Relaxed structures from a DFT study of the Σ29 (423)[11-2] symmetric tilt grain boundary in CsCl-type RuAl

They can include metastable forms and reference structures, such as a clean host or a free molecule. Learned potentials proposed many of the starting structures, and made any amorphous part.

One form of the boundary (44 Al and 44 Ru atoms), relaxed in r2SCAN:
88
Lattice="7.3069 0 0 1.2178 6.5581 0 0 0 24.9149" pbc="T T T"
Al 7.306 2.024 0.119
Ru 6.105 4.303 0.513
Al 3.653 0 0.725
Ru 2.419 2.255 0.937
Al 1.219 4.534 1.33
Ru 6.097 0.24 1.606
Al 4.867 2.508 1.847
Ru 3.655 4.745 2.103
Al 1.222 0.429 2.315
Ru 7.275 2.709 2.683
Al 6.113 4.975 3.005
Ru 3.684 0.693 3.173
Al 2.418 2.878 3.342
Ru 1.225 5.2 3.991
Al 6.033 0.939 4.136
Ru 4.824 3.191 4.425
Al 3.792 5.521 4.493
Ru 1.168 1.099 4.764
Al 7.176 3.34 5.196
Al 3.636 1.359 5.595
Ru 6.148 5.711 5.599
Ru 2.414 3.776 5.724
Ru 6.009 1.571 6.954
Al 1.275 1.863 6.954
Al 4.929 3.858 6.954
Al 8.394 5.881 6.954
Ru 3.639 6.054 6.954
Ru 2.414 3.776 8.183
Al 3.636 1.359 8.312
Ru 6.148 5.711 8.308
Al 7.176 3.34 8.711
Ru 1.168 1.099 9.143
Al 3.792 5.521 9.415
Ru 4.824 3.191 9.483
Al 6.033 0.939 9.771
Ru 1.225 5.2 9.916
Al 2.418 2.878 10.565
Ru 3.684 0.693 10.735
Al 6.113 4.975 10.902
Ru 7.275 2.709 11.225
Al 1.222 0.429 11.592
Ru 3.655 4.745 11.804
Al 4.867 2.508 12.06
Ru 6.097 0.24 12.301
Al 1.219 4.534 12.577
Ru 2.419 2.255 12.971
Al 3.653 0 13.182
Ru 6.105 4.303 13.394
Al 7.306 2.024 13.788
Ru 2.428 6.318 14.064
Al 3.658 4.05 14.304
Ru 4.87 1.813 14.56
Al 7.303 6.129 14.773
Ru 1.249 3.849 15.14
Al 2.412 1.584 15.462
Ru 4.84 5.865 15.63
Al 6.106 3.68 15.8
Ru 7.3 1.358 16.449
Al 2.492 5.619 16.594
Al 4.733 1.037 16.95
Ru 3.7 3.367 16.882
Ru 7.357 5.46 17.222
Al 1.349 3.218 17.654
Ru 2.376 0.847 18.057
Al 4.888 5.2 18.052
Ru 6.111 2.783 18.181
Ru 4.886 0.504 19.411
Al 0.131 0.677 19.411
Al 3.596 2.701 19.411
Al 7.25 4.695 19.411
Ru 2.516 4.988 19.411
Ru 6.111 2.783 20.641
Ru 2.376 0.847 20.765
Al 4.888 5.2 20.77
Al 1.349 3.218 21.168
Ru 7.357 5.46 21.6
Al 4.733 1.037 21.872
Ru 3.7 3.367 21.94
Al 2.492 5.619 22.228
Ru 7.3 1.358 22.373
Al 6.106 3.68 23.022
Ru 4.84 5.865 23.192
Al 2.412 1.584 23.36
Ru 1.249 3.849 23.682
Al 7.303 6.129 24.049
Ru 4.87 1.813 24.262
Al 3.658 4.05 24.518
Ru 2.428 6.318 24.758

One form of the boundary (44 Al and 44 Ru atoms), relaxed in r2SCAN:
88
Lattice="7.3069 0 0 1.2178 6.5581 0 0 0 24.8719" pbc="T T T"
Al 2.396 0.238 0.257
Ru 1.213 2.488 0.46
Al 7.338 4.762 0.661
Ru 4.837 0.427 0.894
Al 3.609 2.72 1.295
Ru 2.437 4.969 1.623
Al 7.315 0.683 1.765
Ru 6.071 2.985 1.968
Al 4.806 5.215 2.442
Ru 2.424 0.925 2.825
Al 1.212 3.188 2.946
Al 4.889 1.183 3.176
Ru 7.289 5.475 3.166
Ru 3.582 3.368 4.083
Al 2.446 5.649 4.095
Ru 7.228 1.4 4.251
Al 6.066 3.666 4.292
Al 2.179 1.494 5.537
Ru 4.758 1.482 5.537
Ru 1.104 3.785 5.537
Ru 4.814 5.766 5.537
Al 7.416 6 5.537
Ru 7.228 1.4 6.822
Al 6.066 3.666 6.782
Ru 3.582 3.368 6.99
Al 2.446 5.649 6.978
Al 4.889 1.183 7.898
Ru 7.289 5.475 7.908
Al 1.212 3.188 8.128
Ru 2.424 0.925 8.249
Al 4.806 5.215 8.632
Ru 6.071 2.985 9.106
Al 7.315 0.683 9.309
Ru 2.437 4.969 9.45
Al 3.609 2.72 9.779
Ru 4.837 0.427 10.18
Al 7.338 4.762 10.412
Ru 1.213 2.488 10.614
Al 2.396 0.238 10.817
Ru 4.869 4.533 11.191
Al 6.093 2.252 11.561
Ru 0 0 11.755
Al 2.432 4.306 11.949
Ru 3.656 2.025 12.319
Al 6.129 6.32 12.693
Ru 7.312 4.07 12.896
Al 1.187 1.796 13.097
Ru 3.687 6.131 13.33
Al 4.915 3.838 13.731
Ru 6.088 1.59 14.059
Al 1.21 5.875 14.201
Ru 2.454 3.573 14.403
Al 3.719 1.343 14.878
Ru 6.1 5.633 15.261
Al 7.313 3.37 15.382
Ru 1.236 1.083 15.602
Al 3.636 5.375 15.612
Al 6.078 0.909 16.531
Ru 4.943 3.191 16.519
Al 2.459 2.893 16.728
Ru 1.297 5.158 16.687
Al 1.109 0.558 17.973
Ru 3.711 0.792 17.973
Ru 7.421 2.773 17.973
Ru 3.767 5.076 17.973
Al 6.345 5.064 17.973
Al 2.459 2.893 19.218
Ru 1.297 5.158 19.258
Al 6.078 0.909 19.414
Ru 4.943 3.191 19.426
Ru 1.236 1.083 20.344
Al 3.636 5.375 20.334
Al 7.313 3.37 20.564
Ru 6.1 5.633 20.685
Al 3.719 1.343 21.068
Ru 2.454 3.573 21.542
Al 1.21 5.875 21.745
Ru 6.088 1.59 21.886
Al 4.915 3.838 22.214
Ru 3.687 6.131 22.616
Al 1.187 1.796 22.848
Ru 7.312 4.07 23.05
Al 6.129 6.32 23.253
Ru 3.656 2.025 23.627
Al 2.432 4.306 23.997
Ru 0 0 24.191
Al 6.093 2.252 24.384
Ru 4.869 4.533 24.754

One form of the boundary (86 Al and 86 Ru atoms), relaxed in r2SCAN:
172
Lattice="7.3069 0 0 2.4356 13.1163 0 0 0 24.4549" pbc="T T T"
Ru 1.258 4.585 0.01
Al 6.128 0.303 0.295
Al 7.341 6.85 0.337
Ru 4.915 2.554 0.543
Ru 6.135 9.105 0.58
Al 3.7 4.817 0.791
Al 4.91 11.364 0.751
Ru 1.23 0.52 1.101
Ru 2.444 7.078 1.133
Al 7.295 2.769 1.428
Al 8.525 9.32 1.464
Ru 6.127 5.049 1.707
Ru 7.359 11.596 1.696
Al 3.734 0.775 1.827
Al 4.928 7.32 1.927
Ru 2.431 2.996 2.091
Ru 3.661 9.566 2.118
Al 1.183 5.273 2.546
Al 2.421 11.847 2.501
Ru 6.122 0.964 2.924
Al 4.912 3.268 2.993
Ru 7.331 7.526 2.97
Al 6.176 9.822 3.029
Ru 4.947 12.152 3.187
Ru 3.664 5.546 3.255
Al 1.206 1.252 3.591
Al 2.434 7.785 3.62
Ru 7.285 3.448 4.091
Al 6.093 5.7 4.18
Ru 8.617 10.025 4.194
Al 7.358 12.239 4.169
Ru 3.686 1.453 4.315
Al 2.446 3.719 4.34
Al 3.764 10.429 4.305
Ru 4.849 8.1 4.409
Al 6.152 1.563 5.55
Ru 4.776 3.791 5.55
Al 7.384 8.083 5.525
Al 4.864 12.697 5.511
Ru 1.156 5.702 5.625
Al 3.675 6.118 5.556
Ru 6.058 10.377 5.581
Ru 2.328 12.281 5.651
Ru 3.497 9.868 6.561
Ru 3.65 1.38 6.783
Al 2.422 3.631 6.756
Ru 4.94 7.884 6.874
Al 6.118 5.523 6.967
Ru 8.421 9.932 7.044
Al 7.258 12.217 6.97
Ru 7.279 3.339 7.051
Al 1.166 1.1 7.498
Al 2.32 7.603 7.472
Ru 4.757 11.908 7.76
Ru 3.639 5.461 7.858
Al 4.871 3.183 8.098
Al 6.037 9.756 8.137
Ru 6.059 0.889 8.189
Ru 7.235 7.446 8.184
Al 2.341 11.756 8.499
Al 1.149 5.17 8.582
Ru 2.382 2.881 8.999
Ru 3.56 9.446 8.969
Al 3.617 0.605 9.225
Al 4.831 7.16 9.327
Ru 6.081 4.933 9.441
Ru 7.28 11.487 9.397
Al 7.25 2.656 9.678
Al 8.426 9.2 9.715
Ru 1.156 0.387 9.976
Ru 2.367 6.97 10.005
Al 3.627 4.703 10.331
Al 4.845 11.271 10.297
Ru 4.841 2.432 10.531
Ru 6.029 8.99 10.548
Al 6.051 0.184 10.788
Al 7.264 6.742 10.818
Ru 1.185 4.471 11.127
Ru 2.404 11.005 11.065
Al 2.406 2.186 11.442
Al 3.604 8.724 11.476
Ru 4.838 6.482 11.713
Ru 6.05 13.059 11.652
Al 6.056 4.243 11.899
Al 7.276 10.816 11.872
Ru 7.29 1.979 12.217
Ru 8.484 8.532 12.237
Al 3.615 12.814 12.522
Al 2.401 6.266 12.565
Ru 3.608 4.012 12.808
Ru 4.827 10.562 12.77
Al 4.833 1.752 12.978
Al 6.043 8.3 13.019
Ru 8.512 12.596 13.328
Ru 7.298 6.039 13.36
Al 1.218 3.796 13.692
Al 2.448 10.348 13.655
Ru 2.383 1.521 13.923
Ru 3.615 8.068 13.935
Al 6.009 12.342 14.055
Al 4.814 5.797 14.155
Ru 6.082 3.55 14.346
Ru 7.311 10.12 14.318
Al 7.322 1.27 14.729
Al 8.559 7.844 14.774
Ru 2.411 5.59 15.197
Al 4.831 9.848 15.22
Ru 3.621 12.152 15.152
Al 3.566 3.294 15.257
Ru 4.795 0.964 15.414
Ru 6.079 7.57 15.482
Al 7.309 5.331 15.848
Al 8.536 11.865 15.818
Ru 2.457 9.669 16.318
Al 2.385 0.877 16.396
Ru 1.126 3.091 16.421
Al 3.65 7.417 16.407
Al 5.978 2.688 16.533
Ru 6.056 11.663 16.542
Ru 4.894 5.016 16.637
Al 7.297 9.397 16.567
Al 4.878 0.42 17.738
Ru 3.685 2.74 17.808
Al 2.358 5.033 17.752
Al 6.067 6.999 17.783
Ru 4.967 9.325 17.777
Al 3.59 11.554 17.777
Ru 7.414 0.835 17.878
Ru 8.587 7.414 17.852
Ru 6.245 3.248 18.789
Al 7.32 9.485 18.984
Ru 6.092 11.736 19.011
Ru 4.802 5.233 19.101
Al 2.484 0.9 19.197
Al 3.624 7.593 19.194
Ru 1.321 3.185 19.272
Ru 2.464 9.778 19.279
Al 7.423 5.513 19.7
Al 8.576 12.017 19.725
Ru 4.986 1.209 19.988
Ru 6.104 7.655 20.086
Al 4.872 9.933 20.326
Al 3.706 3.36 20.365
Ru 2.508 5.67 20.412
Ru 3.683 12.227 20.416
Al 7.402 1.36 20.727
Al 8.594 7.946 20.809
Ru 6.182 3.67 21.196
Ru 7.361 10.235 21.226
Al 6.125 12.511 21.453
Ru 2.462 1.63 21.624
Al 4.911 5.956 21.555
Ru 3.662 8.183 21.669
Al 1.316 3.916 21.942
Al 2.493 10.46 21.905
Ru 7.375 6.146 22.232
Ru 8.586 12.729 22.203
Al 4.898 1.846 22.525
Al 6.115 8.413 22.558
Ru 3.713 4.126 22.776
Ru 4.902 10.685 22.759
Al 2.479 6.374 23.045
Al 3.692 12.933 23.016
Ru 7.338 2.112 23.292
Ru 8.557 8.645 23.354
Al 6.139 4.392 23.703
Al 7.337 10.93 23.669
Ru 3.693 0.058 23.879
Ru 4.905 6.635 23.94
Al 2.466 2.3 24.099
Al 3.687 8.873 24.126
Ru 2.453 11.137 24.444

One form of the boundary (44 Al and 44 Ru atoms), relaxed in r2SCAN:
88
Lattice="7.3069 0 0 1.2178 6.5581 0 0 0 24.8828" pbc="T T T"
Al 6.8 1.068 0.045
Ru 5.541 3.311 0.299
Al 4.313 5.606 0.683
Ru 1.915 1.304 0.969
Al 0.693 3.564 1.174
Ru 6.757 5.831 1.387
Al 4.3 1.534 1.832
Ru 3.119 3.806 2.1
Al 1.925 6.068 2.326
Ru 6.774 1.746 2.527
Al 5.56 3.995 2.681
Ru 4.292 6.305 3.364
Al 1.896 1.988 3.461
Ru 7.985 4.279 3.644
Al 6.77 6.502 3.729
Ru 4.307 2.249 4.467
Al 2.971 4.512 4.658
Al 6.845 2.496 4.827
Ru 0.54 0.19 4.994
Ru 5.465 4.636 5.074
Al 5.412 0.67 6.146
Ru 1.909 2.628 6.07
Al 7.818 4.793 6.083
Ru 2.971 0.408 6.397
Ru 6.653 2.589 7.255
Al 5.384 4.858 7.367
Ru 2.859 4.597 7.467
Al 0.554 0.339 7.56
Al 4.14 2.334 7.981
Ru 5.402 0.103 8.472
Ru 1.767 2.128 8.772
Al 7.821 4.359 8.765
Al 4.145 6.416 9.193
Ru 5.36 4.103 9.571
Al 6.656 1.89 9.8
Ru 1.752 6.179 9.984
Al 2.92 3.92 10.218
Ru 4.164 1.664 10.57
Al 6.615 5.934 10.939
Ru 7.842 3.674 11.149
Al 1.747 1.425 11.351
Ru 4.173 5.701 11.707
Al 5.423 3.43 12.05
Ru 6.622 1.186 12.271
Al 1.725 5.49 12.486
Ru 2.984 3.247 12.74
Al 4.211 0.953 13.124
Ru 6.61 5.254 13.411
Al 7.831 2.994 13.615
Ru 1.767 0.727 13.828
Al 4.224 5.024 14.274
Ru 5.405 2.752 14.542
Al 6.6 0.49 14.768
Ru 1.751 4.812 14.969
Al 2.965 2.563 15.122
Ru 4.233 0.254 15.805
Al 6.629 4.57 15.902
Ru 0.54 2.279 16.086
Al 1.755 0.056 16.17
Ru 4.218 4.309 16.908
Al 5.553 2.047 17.1
Al 1.679 4.062 17.268
Ru 7.984 6.368 17.436
Ru 3.06 1.922 17.516
Al 0.707 1.765 18.524
Ru 6.616 3.93 18.511
Al 3.113 5.888 18.587
Ru 5.554 6.15 18.838
Ru 1.872 3.969 19.697
Al 3.141 1.7 19.808
Ru 5.665 1.961 19.908
Al 7.97 6.219 20.002
Al 4.384 4.225 20.422
Ru 3.122 6.455 20.913
Al 0.703 2.199 21.206
Ru 6.758 4.43 21.213
Al 4.379 0.143 21.634
Ru 3.165 2.455 22.013
Al 1.869 4.668 22.241
Ru 6.773 0.379 22.425
Al 5.604 2.638 22.659
Ru 4.361 4.894 23.012
Al 1.909 0.624 23.381
Ru 0.682 2.884 23.59
Al 6.778 5.133 23.793
Ru 4.352 0.857 24.148
Al 3.102 3.128 24.491
Ru 1.903 5.372 24.712

The cleaved cell (44 Al and 44 Ru atoms, net moment 4.2 μB), relaxed in r2SCAN:
88
Lattice="7.3069 0 0 1.2178 6.5581 0 0 0 37.9149" pbc="T T F"
Ru 2.383 3.499 7.013
Al 3.745 1.243 7.106
Ru 6.147 5.627 7.357
Al 7.156 3.319 7.629
Ru 1.287 1.218 7.831
Al 3.718 5.516 8.141
Ru 4.754 3.204 8.306
Al 6.098 0.941 8.664
Ru 1.257 5.193 8.723
Al 2.415 2.909 9.417
Ru 3.671 0.697 9.539
Al 6.094 4.986 9.771
Ru 7.283 2.719 10.071
Al 1.219 0.45 10.339
Ru 3.646 4.771 10.615
Al 4.854 2.503 10.872
Ru 6.106 0.244 11.126
Al 1.224 4.547 11.403
Ru 2.416 2.251 11.784
Al 3.664 0.007 11.988
Ru 6.106 4.293 12.214
Al 7.308 2.02 12.619
Ru 2.435 6.319 12.861
Al 3.662 4.051 13.115
Ru 4.869 1.814 13.377
Al 7.303 6.129 13.589
Ru 1.252 3.853 13.957
Al 2.412 1.589 14.277
Ru 4.838 5.87 14.444
Al 6.103 3.684 14.619
Ru 7.298 1.363 15.266
Al 2.49 5.627 15.404
Ru 3.698 3.374 15.701
Al 4.729 1.042 15.766
Ru 7.357 5.466 16.037
Al 1.346 3.225 16.471
Ru 2.374 0.858 16.875
Al 4.885 5.207 16.869
Ru 6.109 2.785 17
Ru 4.883 0.512 18.227
Al 0.132 0.687 18.241
Al 3.594 2.71 18.231
Al 7.244 4.703 18.224
Ru 2.513 4.997 18.227
Ru 6.105 2.793 19.457
Ru 2.377 0.856 19.587
Al 4.884 5.21 19.59
Al 1.347 3.224 19.973
Ru 7.351 5.466 20.411
Al 4.728 1.046 20.687
Ru 3.692 3.381 20.76
Al 2.483 5.636 21.048
Ru 7.3 1.378 21.19
Al 6.095 3.693 21.839
Ru 4.834 5.878 22.019
Al 2.413 1.604 22.198
Ru 1.242 3.856 22.489
Al 7.305 6.139 22.846
Ru 4.863 1.826 23.075
Al 3.642 4.053 23.336
Ru 2.437 6.34 23.576
Al 7.307 2.033 23.839
Ru 6.093 4.315 24.246
Al 3.647 0.029 24.481
Ru 2.417 2.266 24.73
Al 1.233 4.54 24.994
Ru 6.086 0.238 25.299
Al 4.858 2.489 25.563
Ru 3.656 4.755 25.827
Al 1.214 0.446 26.077
Ru 7.304 2.731 26.381
Al 6.079 5.011 26.742
Ru 3.648 0.701 26.957
Al 2.439 2.972 27.238
Ru 1.199 5.205 27.496
Al 6.08 0.92 27.78
Ru 4.872 3.176 28.04
Al 3.642 5.446 28.281
Ru 1.21 1.163 28.525
Al 7.29 3.421 28.878
Ru 6.055 5.711 29.27
Al 3.61 1.397 29.43
Ru 2.426 3.667 29.779
Al 1.217 5.931 29.914
Ru 6.093 1.6 30.246
Al 4.867 3.809 30.45
Ru 3.627 6.058 30.715
Al 1.218 1.742 30.902

The cleaved cell (44 Al and 44 Ru atoms, net moment 1.2 μB), relaxed in r2SCAN:
88
Lattice="7.3069 0 0 1.2178 6.5581 0 0 0 37.9149" pbc="T T F"
Ru 2.338 3.64 6.734
Al 3.559 1.394 6.873
Al 7.156 3.329 7.374
Ru 1.217 1.15 7.561
Al 3.746 5.508 7.841
Ru 4.771 3.159 8.029
Al 6.091 0.906 8.367
Ru 1.299 5.174 8.477
Al 2.395 2.871 9.094
Ru 3.68 0.661 9.214
Al 6.113 4.964 9.403
Ru 7.273 2.71 9.79
Al 1.212 0.442 10.061
Ru 3.662 4.756 10.294
Al 4.853 2.49 10.579
Ru 6.081 0.212 10.8
Al 1.234 4.531 11.109
Ru 2.414 2.239 11.477
Al 4.869 6.546 11.694
Ru 6.097 4.285 11.895
Al 7.297 2 12.312
Ru 2.427 6.315 12.564
Al 3.656 4.044 12.8
Ru 4.862 1.803 13.075
Al 7.295 6.113 13.275
Ru 1.247 3.834 13.65
Al 2.41 1.574 13.973
Ru 4.835 5.853 14.141
Al 6.1 3.671 14.302
Ru 7.293 1.343 14.961
Al 2.488 5.61 15.097
Ru 3.698 3.36 15.394
Al 4.722 1.027 15.461
Ru 7.353 5.45 15.722
Al 1.349 3.211 16.164
Ru 2.366 0.841 16.576
Al 4.884 5.192 16.565
Ru 6.114 2.771 16.683
Ru 4.883 0.502 17.918
Al 3.594 2.699 17.922
Al 7.247 4.694 17.912
Ru 2.517 4.987 17.922
Al 0.128 0.672 17.966
Ru 6.106 2.787 19.141
Ru 2.38 0.848 19.288
Al 4.89 5.202 19.287
Al 1.347 3.218 19.67
Ru 7.363 5.462 20.097
Al 4.742 1.039 20.383
Ru 3.695 3.369 20.452
Al 2.492 5.623 20.746
Ru 7.32 1.366 20.889
Al 6.106 3.68 21.511
Ru 4.844 5.871 21.715
Al 2.427 1.599 21.907
Ru 1.248 3.849 22.186
Al 7.32 6.136 22.534
Ru 4.874 1.821 22.773
Al 3.647 4.044 23.023
Ru 2.447 6.334 23.276
Al 7.32 2.026 23.541
Ru 6.1 4.302 23.906
Al 3.658 0.024 24.182
Ru 2.428 2.266 24.44
Al 1.229 4.537 24.702
Ru 6.102 0.238 24.984
Al 4.88 2.487 25.273
Ru 3.648 4.74 25.51
Al 1.224 0.439 25.79
Ru 7.329 2.719 26.082
Al 6.083 4.976 26.33
Ru 3.665 0.7 26.67
Al 2.448 2.978 26.972
Ru 1.185 5.21 27.227
Al 6.103 0.938 27.457
Ru 4.901 3.188 27.779
Al 3.637 5.43 27.936
Ru 1.223 1.133 28.277
Al 7.348 3.398 28.595
Ru 6.063 5.677 28.849
Al 3.619 1.425 29.156
Ru 2.503 3.707 29.536
Al 1.152 5.863 29.71
Ru 6.066 1.526 29.989
Al 5.007 3.812 30.255
Ru 3.664 6.039 30.408
Al 1.202 1.787 30.63
Ru 5.921 6.387 31.181
